Relaxed crystal structures

GaMoO3 (C2/c), relaxed in r2SCAN+U:
{"group": "C2/c", "cell": {"a": 10.967, "b": 9.061, "c": 5.73, "beta": 114.02}, "sites": [["Ga", "8f", 0.2029, 0.0814, 0.1859], ["Mo", "4e", 0, 0.4068, 0.25], ["Mo", "4e", 0, 0.7631, 0.25], ["O", "8f", 0.1081, 0.2515, 0.1519], ["O", "8f", 0.1114, 0.4129, 0.6647], ["O", "8f", 0.1476, 0.0665, 0.8333]]}

AlCrO3 (C2/c), relaxed in r2SCAN+U:
{"group": "C2/c", "cell": {"a": 10.416, "b": 8.548, "c": 5.338, "beta": 114.18}, "sites": [["Al", "8f", 0.2011, 0.0838, 0.1759], ["Cr", "4e", 0, 0.4068, 0.25], ["Cr", "4e", 0, 0.7606, 0.25], ["O", "8f", 0.1053, 0.2534, 0.155], ["O", "8f", 0.1109, 0.4125, 0.6669], ["O", "8f", 0.1456, 0.0712, 0.8172]]}

GaCrO3 (C2/c), relaxed in r2SCAN+U:
{"group": "C2/c", "cell": {"a": 10.627, "b": 8.691, "c": 5.377, "beta": 113.49}, "sites": [["Ga", "8f", 0.2025, 0.0852, 0.1772], ["Cr", "4e", 0, 0.4078, 0.25], ["Cr", "4e", 0, 0.7567, 0.25], ["O", "8f", 0.102, 0.2584, 0.1482], ["O", "8f", 0.1064, 0.4143, 0.6622], ["O", "8f", 0.1434, 0.0821, 0.8027]]}

AlMoO3 (C2/c), relaxed in r2SCAN+U:
{"group": "C2/c", "cell": {"a": 10.663, "b": 8.959, "c": 5.633, "beta": 113.3}, "sites": [["Al", "8f", 0.2022, 0.0831, 0.189], ["Mo", "4e", 0, 0.4091, 0.25], ["Mo", "4e", 0, 0.7721, 0.25], ["O", "8f", 0.111, 0.2486, 0.1556], ["O", "8f", 0.1162, 0.4076, 0.6679], ["O", "8f", 0.1508, 0.0524, 0.8529]]}

InMoO3 (P-1), relaxed in r2SCAN+U:
{"group": "P-1", "cell": {"a": 5.582, "b": 6.653, "c": 8.239, "alpha": 74.74, "beta": 73.92, "gamma": 68.31}, "sites": [["In", "2i", 0.2098, 0.3004, 0.2424], ["In", "2i", 0.2695, 0.8881, 0.5887], ["Mo", "2i", 0.2425, 0.0863, 0.9107], ["Mo", "2i", 0.2848, 0.7388, 0.2525], ["O", "2i", 0.0135, 0.786, 0.4994], ["O", "2i", 0.0155, 0.0639, 0.169], ["O", "2i", 0.0422, 0.6338, 0.1738], ["O", "2i", 0.4623, 0.2134, 0.998], ["O", "2i", 0.4742, 0.4029, 0.3163], ["O", "2i", 0.4846, 0.953, 0.3274]]}

InMoO3 (P-1), relaxed in r2SCAN:
{"group": "P-1", "cell": {"a": 5.278, "b": 6.579, "c": 8.189, "alpha": 72.88, "beta": 74.77, "gamma": 69.38}, "sites": [["In", "2i", 0.1735, 0.3369, 0.248], ["In", "2i", 0.2805, 0.8755, 0.5908], ["Mo", "2i", 0.2863, 0.0615, 0.9287], ["Mo", "2i", 0.2954, 0.7771, 0.2314], ["O", "2i", 0.019, 0.79, 0.4823], ["O", "2i", 0.0055, 0.0918, 0.1653], ["O", "2i", 0.016, 0.6741, 0.17], ["O", "2i", 0.4378, 0.2547, 1.0064], ["O", "2i", 0.4644, 0.4359, 0.3169], ["O", "2i", 0.4761, 0.9733, 0.3201]]}
